Relaxed crystal structures

RbCuGe2Te3 (P63/m), relaxed in r2SCAN+rVV10:
{"group": "P6_3/m", "cell": {"a": 7.799, "c": 8.262}, "sites": [["Rb", "2b", 0, 0, 0], ["Cu", "2d", "2/3", "1/3", 0.25], ["Ge", "4f", "1/3", "2/3", 0.0541], ["Te", "6h", 0.3662, 0.3918, 0.25]]}

RbLiGe2Te3 (P63/m), no spin, relaxed in r2SCAN+rVV10:
{"group": "P6_3/m", "cell": {"a": 7.936, "c": 8.724}, "sites": [["Rb", "2b", 0, 0, 0], ["Li", "2d", "2/3", "1/3", 0.25], ["Ge", "4f", "1/3", "2/3", 0.0759], ["Te", "6h", 0.3507, 0.3867, 0.25]]}

RbTlGe2Te3 (P213), relaxed in r2SCANh:
{"group": "P2_13", "cell": {"a": 10.145}, "sites": [["Rb", "4a", 0.5311, 0.5311, 0.5311], ["Tl", "4a", 0.8403, 0.8403, 0.8403], ["Ge", "4a", 0.3157, 0.3157, 0.3157], ["Ge", "4a", 0.1512, 0.1512, 0.1512], ["Te", "12b", 0.0478, 0.3105, 0.3489]]}

RbTlGe2Te3 (C2), relaxed in r2SCAN+rVV10:
{"group": "C2", "cell": {"a": 8.108, "b": 11.191, "c": 6.921, "beta": 120.92}, "sites": [["Rb", "2b", 0, 0.72, 0.5], ["Tl", "2b", 0, 0.2371, 0.5], ["Ge", "4c", 0.1644, 0.0573, 0.9639], ["Te", "2a", 0, 0.2701, 0], ["Te", "4c", 0.1884, 0.9631, 0.3439]]}

Rb7TlGe8Te12 (R3), no spin, relaxed in r2SCAN+rVV10:
{"group": "R3", "cell": {"a": 14.167, "c": 17.432}, "sites": [["Tl", "3a", 0, 0, 0.5274], ["Rb", "9b", 0.8145, 0.1309, 0.1551], ["Rb", "3a", 0, 0, 0.8123], ["Rb", "9b", 0.6255, 0.7493, 0.0625], ["Ge", "3a", 0, 0, 0.3129], ["Ge", "9b", 0.9647, 0.4209, 0.2265], ["Ge", "3a", 0, 0, 0.143], ["Ge", "9b", 0.0767, 0.6485, 0.2842], ["Te", "9b", 0.8094, 0.8893, 0.2318], ["Te", "9b", 0.8039, 0.8271, 0.6589], ["Te", "9b", 0.979, 0.8146, 0.9735], ["Te", "9b", 0.0732, 0.806, 0.4619]]}

Rb7InGe8Te12 (R3), no spin, relaxed in r2SCAN+rVV10:
{"group": "R3", "cell": {"a": 14.148, "c": 17.416}, "sites": [["In", "3a", 0, 0, 0.5324], ["Rb", "9b", 0.8174, 0.1347, 0.1557], ["Rb", "3a", 0, 0, 0.8148], ["Rb", "9b", 0.6212, 0.7457, 0.0636], ["Ge", "3a", 0, 0, 0.3134], ["Ge", "9b", 0.9656, 0.4236, 0.2265], ["Ge", "3a", 0, 0, 0.1427], ["Ge", "9b", 0.0761, 0.6516, 0.2842], ["Te", "9b", 0.8091, 0.8909, 0.2315], ["Te", "9b", 0.8076, 0.832, 0.6575], ["Te", "9b", 0.9799, 0.814, 0.975], ["Te", "9b", 0.0713, 0.8015, 0.4617]]}

Rb7InGe8Te12 (R3), relaxed in r2SCAN+rVV10:
{"group": "R3", "cell": {"a": 14.146, "c": 17.397}, "sites": [["In", "3a", 0, 0, 0.532], ["Rb", "9b", 0.8173, 0.1346, 0.1558], ["Rb", "3a", 0, 0, 0.8144], ["Rb", "9b", 0.6219, 0.746, 0.0636], ["Ge", "3a", 0, 0, 0.314], ["Ge", "9b", 0.9654, 0.4235, 0.2262], ["Ge", "3a", 0, 0, 0.1428], ["Ge", "9b", 0.076, 0.6513, 0.2842], ["Te", "9b", 0.8092, 0.8909, 0.2318], ["Te", "9b", 0.8075, 0.8315, 0.6573], ["Te", "9b", 0.9797, 0.8142, 0.9749], ["Te", "9b", 0.0712, 0.8015, 0.4615]]}

Rb7InGe8Te12 (R3), relaxed in r2SCAN+rVV10:
{"group": "R3", "cell": {"a": 14.179, "c": 17.605}, "sites": [["Rb", "3a", 0, 0, 0.535], ["Rb", "9b", 0.8086, 0.1327, 0.1645], ["In", "3a", 0, 0, 0.8658], ["Rb", "9b", 0.6276, 0.7545, 0.0679], ["Ge", "3a", 0, 0, 0.3169], ["Ge", "9b", 0.9601, 0.4146, 0.2361], ["Ge", "3a", 0, 0, 0.1504], ["Ge", "9b", 0.0729, 0.6407, 0.2914], ["Te", "9b", 0.8094, 0.8879, 0.2376], ["Te", "9b", 0.7955, 0.8199, 0.6684], ["Te", "9b", 0.9782, 0.8202, 0.9853], ["Te", "9b", 0.0813, 0.8093, 0.4708]]}

Rb7InGe8Te12 (R3), relaxed in r2SCAN+rVV10:
{"group": "R3", "cell": {"a": 13.954, "c": 18.381}, "sites": [["Ge", "3a", 0, 0, 0.563], ["Rb", "9b", 0.7813, 0.0931, 0.0862], ["Rb", "3a", 0, 0, 0.7657], ["Rb", "9b", 0.6265, 0.7763, -0.0073], ["Ge", "3a", 0, 0, 0.2423], ["Ge", "9b", 1.0177, 0.4538, 0.1876], ["In", "3a", 0, 0, 0.0012], ["Ge", "9b", 0.1193, 0.7748, 0.2586], ["Te", "9b", 0.8069, 0.8672, 0.1689], ["Te", "9b", 0.7928, 0.7888, 0.6467], ["Te", "9b", 0.9684, 0.8032, 0.9033], ["Te", "9b", -0.0046, 0.8273, 0.4812]]}
